Relaxed structures: P2/c ZnWO4(010) on P63/mmc InSe(0001)

3 cells of ZnWO4(010) on 5 of InSe(0001), with [10-1] along [1-100]; the film is strained by +4.2% and −1.9% in the plane and −0.5% along its normal. The learned potential PET-MAD placed the film on the substrate, for up to three pairs of terminations. DFT then relaxed up to 6 Å on each side of the interface, with the rest of the substrate held and the rest of the film rigid, and the same atoms of each slab alone.

The interface (30 In, 96 O, 30 Se, 24 W and 24 Zn atoms), relaxed in r2SCAN+rVV10:
204
Lattice="0 6.9726 0 -10.0641 -3.4863 0 0 0 60.48" pbc="T T F"
Se -10.058 -1.156 7.169
Se -6.032 -1.156 7.169
Se -8.045 2.33 7.169
Se -4.019 2.33 7.169
Se -2.006 5.816 7.169
In -8.045 -2.317 8.439
In -10.058 1.17 8.439
In -6.033 1.17 8.439
In -2.007 1.17 8.439
In -4.02 4.656 8.439
In -8.051 -2.324 11.236
In -6.038 1.162 11.236
In -2.013 1.162 11.236
In -4.026 4.648 11.236
In 0 4.648 11.236
Se -6.038 -1.162 12.504
Se -8.051 2.324 12.504
Se -4.026 2.324 12.504
Se 0 2.324 12.504
Se -2.013 5.811 12.504
Se -8.051 -2.324 15.633
Se -6.038 1.162 15.633
Se -2.013 1.162 15.633
Se -4.026 4.648 15.633
Se 0 4.648 15.633
In -6.038 -1.162 16.901
In -8.051 2.324 16.901
In -4.026 2.324 16.901
In 0 2.324 16.901
In -2.013 5.811 16.901
In -6.038 -1.162 19.692
In -8.051 2.324 19.692
In -4.026 2.324 19.692
In 0 2.324 19.692
In -2.013 5.811 19.692
Se -8.051 -2.324 20.959
Se -6.038 1.162 20.959
Se -2.013 1.162 20.959
Se -4.026 4.648 20.959
Se 0 4.648 20.959
Se -6.038 -1.162 24.088
Se -8.051 2.324 24.088
Se -4.026 2.324 24.088
Se 0 2.324 24.088
Se -2.013 5.811 24.088
In -6.042 1.162 25.346
In -4.029 4.652 25.343
In -8.048 -2.322 25.361
In -2.008 1.158 25.356
In -0.001 4.645 25.368
In -2.006 1.13 28.146
In -6.049 1.157 28.127
In -4.04 4.654 28.115
In -8.038 -2.323 28.157
In -0.005 4.625 28.172
Se -10.059 -1.196 29.43
Se -6.022 -1.144 29.419
Se -8.057 2.327 29.418
Se -4.022 2.328 29.35
Se -2.042 5.775 29.41
O -7.789 0.35 32.065
O -1.076 0.363 32.077
O -3.939 0.733 32.075
O -4.428 3.883 32.075
O -7.292 4.263 32.073
O -0.58 4.255 32.066
Zn -9.215 -2.918 32.638
Zn -5.866 0.549 32.644
Zn -2.502 4.062 32.648
W -9.215 0.564 33.108
W -2.507 0.563 33.119
W -5.863 4.054 33.115
O -9.514 -1.25 33.619
O -5.573 -1.105 33.637
O -6.152 2.235 33.608
O -8.917 2.379 33.612
O -2.219 2.381 33.615
O -2.794 5.721 33.636
O -7.86 0.494 34.797
O -1.151 0.498 34.804
O -3.861 0.633 34.806
O -4.508 3.982 34.806
O -7.218 4.118 34.8
O -0.507 4.122 34.798
W -4.184 -1.179 35.279
W -7.539 2.306 35.268
W -0.827 2.31 35.271
Zn -7.536 -1.178 35.958
Zn -4.183 2.308 35.959
Zn -0.832 5.793 35.958
O -6.151 1.968 36.345
O -8.926 2.645 36.348
O -2.216 2.649 36.349
O -9.505 -1.515 36.35
O -5.571 -0.837 36.359
O -2.796 5.453 36.358
O -7.841 0.229 37.715
O -1.131 0.229 37.715
O -3.885 0.901 37.712
O -4.486 3.715 37.715
O -7.24 4.387 37.712
O -0.531 4.387 37.712
Zn -9.217 -2.925 38.084
Zn -5.863 0.561 38.084
Zn -2.508 4.047 38.084
W -9.22 0.564 38.814
W -2.51 0.564 38.814
W -5.865 4.051 38.814
O -9.549 -1.262 39.256
O -5.538 -1.095 39.263
O -6.194 2.224 39.256
O -8.893 2.391 39.263
O -2.183 2.391 39.263
O -2.839 5.71 39.256
O -7.872 0.481 40.458
O -1.162 0.481 40.458
O -3.857 0.648 40.454
O -4.517 3.968 40.458
O -7.212 4.134 40.454
O -0.502 4.134 40.454
W -4.186 -1.18 40.901
W -7.541 2.307 40.901
W -0.832 2.307 40.901
Zn -7.539 -1.181 41.631
Zn -4.185 2.306 41.631
Zn -0.83 5.792 41.631
O -9.516 -1.513 41.999
O -5.563 -0.842 42.001
O -6.161 1.973 41.999
O -8.918 2.644 42.001
O -2.209 2.644 42.001
O -2.807 5.459 41.999
O -7.841 0.229 43.373
O -1.131 0.229 43.373
O -3.885 0.901 43.37
O -4.486 3.715 43.373
O -7.24 4.387 43.37
O -0.531 4.387 43.37
Zn -9.217 -2.925 43.742
Zn -5.863 0.561 43.742
Zn -2.508 4.047 43.742
W -9.22 0.564 44.471
W -2.51 0.564 44.471
W -5.865 4.051 44.471
O -9.549 -1.262 44.914
O -5.538 -1.095 44.921
O -6.194 2.224 44.914
O -8.893 2.391 44.921
O -2.183 2.391 44.921
O -2.839 5.71 44.914
O -7.872 0.481 46.116
O -1.162 0.481 46.116
O -3.857 0.648 46.111
O -4.517 3.968 46.116
O -7.212 4.134 46.111
O -0.502 4.134 46.111
W -4.186 -1.18 46.559
W -7.541 2.307 46.559
W -0.832 2.307 46.559
Zn -7.539 -1.181 47.289
Zn -4.185 2.306 47.289
Zn -0.83 5.792 47.289
O -9.516 -1.513 47.657
O -5.563 -0.842 47.659
O -6.161 1.973 47.657
O -8.918 2.644 47.659
O -2.209 2.644 47.659
O -2.807 5.459 47.657
O -7.825 0.222 49.018
O -1.116 0.222 49.018
O -3.895 0.908 49.017
O -4.471 3.708 49.018
O -7.25 4.394 49.017
O -0.54 4.394 49.017
Zn -9.214 -2.925 49.419
Zn -5.86 0.561 49.419
Zn -2.505 4.047 49.419
W -9.216 0.563 50.093
W -2.506 0.563 50.093
W -5.861 4.049 50.093
O -9.535 -1.245 50.565
O -5.546 -1.113 50.571
O -6.18 2.241 50.565
O -8.901 2.374 50.571
O -2.191 2.374 50.571
O -2.826 5.727 50.565
O -7.831 0.497 51.75
O -1.122 0.497 51.75
O -3.896 0.633 51.748
O -4.477 3.983 51.75
O -7.25 4.119 51.748
O -0.541 4.12 51.748
W -4.188 -1.178 52.271
W -7.543 2.308 52.271
W -0.833 2.308 52.271
Zn -7.543 -1.18 52.693
Zn -4.188 2.306 52.693
Zn -0.834 5.792 52.693
O -9.457 -1.37 53.298
O -5.627 -0.987 53.301
O -6.102 2.117 53.298
O -8.981 2.5 53.301
O -2.272 2.5 53.301
O -2.747 5.603 53.298

The strained slab of P2/c ZnWO4(010) alone (96 O, 24 W and 24 Zn atoms), relaxed in r2SCAN+rVV10:
144
Lattice="0 6.9726 0 -10.0641 -3.4863 0 0 0 34.56" pbc="T T F"
O -7.782 0.364 6.658
O -1.073 0.364 6.658
O -3.937 0.753 6.658
O -4.428 3.85 6.658
O -7.292 4.239 6.657
O -0.583 4.239 6.657
Zn -9.214 -2.928 7.272
Zn -5.86 0.558 7.272
Zn -2.505 4.045 7.272
W -9.215 0.558 7.694
W -2.506 0.558 7.694
W -5.86 4.044 7.694
O -9.508 -1.253 8.216
O -5.569 -1.117 8.217
O -6.153 2.233 8.217
O -8.923 2.369 8.217
O -2.214 2.369 8.217
O -2.798 5.72 8.217
O -7.857 0.492 9.392
O -1.147 0.492 9.392
O -3.867 0.626 9.391
O -4.502 3.978 9.392
O -7.221 4.113 9.391
O -0.512 4.113 9.391
W -4.185 -1.184 9.867
W -7.54 2.303 9.867
W -0.83 2.303 9.867
Zn -7.54 -1.184 10.546
Zn -4.185 2.302 10.546
Zn -0.83 5.788 10.546
O -9.506 -1.523 10.945
O -5.573 -0.845 10.946
O -6.151 1.964 10.945
O -8.927 2.641 10.946
O -2.218 2.642 10.946
O -2.797 5.45 10.945
O -7.841 0.225 12.309
O -1.131 0.225 12.309
O -3.885 0.896 12.305
O -4.486 3.711 12.309
O -7.24 4.383 12.305
O -0.531 4.383 12.305
Zn -9.217 -2.929 12.678
Zn -5.863 0.557 12.678
Zn -2.508 4.043 12.678
W -9.22 0.56 13.407
W -2.51 0.56 13.407
W -5.865 4.046 13.407
O -9.549 -1.267 13.85
O -6.194 2.219 13.85
O -2.839 5.706 13.85
O -5.538 -1.1 13.856
O -8.893 2.387 13.856
O -2.183 2.387 13.856
O -3.857 0.644 15.047
O -7.212 4.13 15.047
O -0.503 4.13 15.047
O -7.872 0.477 15.051
O -1.162 0.477 15.051
O -4.517 3.963 15.051
W -4.186 -1.184 15.495
W -7.541 2.302 15.495
W -0.832 2.302 15.495
Zn -7.54 -1.185 16.224
Zn -4.185 2.301 16.224
Zn -0.83 5.788 16.224
O -9.516 -1.518 16.592
O -5.563 -0.846 16.595
O -6.161 1.969 16.592
O -8.918 2.64 16.595
O -2.209 2.64 16.595
O -2.807 5.455 16.592
O -7.841 0.225 17.966
O -1.131 0.225 17.966
O -3.885 0.896 17.963
O -4.486 3.711 17.966
O -7.24 4.383 17.963
O -0.531 4.383 17.963
Zn -9.217 -2.929 18.335
Zn -5.863 0.557 18.335
Zn -2.508 4.043 18.335
W -9.22 0.56 19.065
W -2.51 0.56 19.065
W -5.865 4.046 19.065
O -9.549 -1.267 19.507
O -5.538 -1.1 19.514
O -6.194 2.219 19.507
O -8.893 2.387 19.514
O -2.183 2.387 19.514
O -2.839 5.706 19.507
O -7.872 0.477 20.709
O -1.162 0.477 20.709
O -3.857 0.644 20.705
O -4.517 3.963 20.709
O -7.212 4.13 20.705
O -0.503 4.13 20.705
W -4.186 -1.184 21.152
W -7.541 2.302 21.152
W -0.832 2.302 21.152
Zn -7.54 -1.185 21.882
Zn -4.185 2.301 21.882
Zn -0.83 5.788 21.882
O -9.516 -1.518 22.25
O -6.161 1.969 22.25
O -2.807 5.455 22.25
O -5.563 -0.846 22.252
O -8.918 2.64 22.252
O -2.209 2.64 22.252
O -7.825 0.218 23.611
O -1.116 0.218 23.611
O -3.895 0.904 23.61
O -4.471 3.704 23.611
O -7.25 4.39 23.61
O -0.54 4.39 23.61
Zn -9.215 -2.929 24.013
Zn -5.86 0.557 24.013
Zn -2.505 4.043 24.013
W -9.216 0.559 24.686
W -2.506 0.559 24.686
W -5.861 4.045 24.686
O -9.535 -1.249 25.158
O -5.546 -1.117 25.164
O -6.18 2.237 25.158
O -8.901 2.369 25.164
O -2.191 2.369 25.164
O -2.826 5.723 25.158
O -7.831 0.492 26.343
O -1.122 0.492 26.343
O -3.896 0.629 26.341
O -4.477 3.979 26.343
O -7.25 4.115 26.341
O -0.541 4.115 26.341
W -4.188 -1.182 26.864
W -7.543 2.304 26.864
W -0.833 2.304 26.864
Zn -7.543 -1.185 27.286
Zn -4.188 2.302 27.286
Zn -0.834 5.788 27.286
O -9.457 -1.374 27.891
O -5.627 -0.991 27.895
O -6.102 2.112 27.891
O -8.981 2.495 27.895
O -2.272 2.495 27.895
O -2.748 5.599 27.891
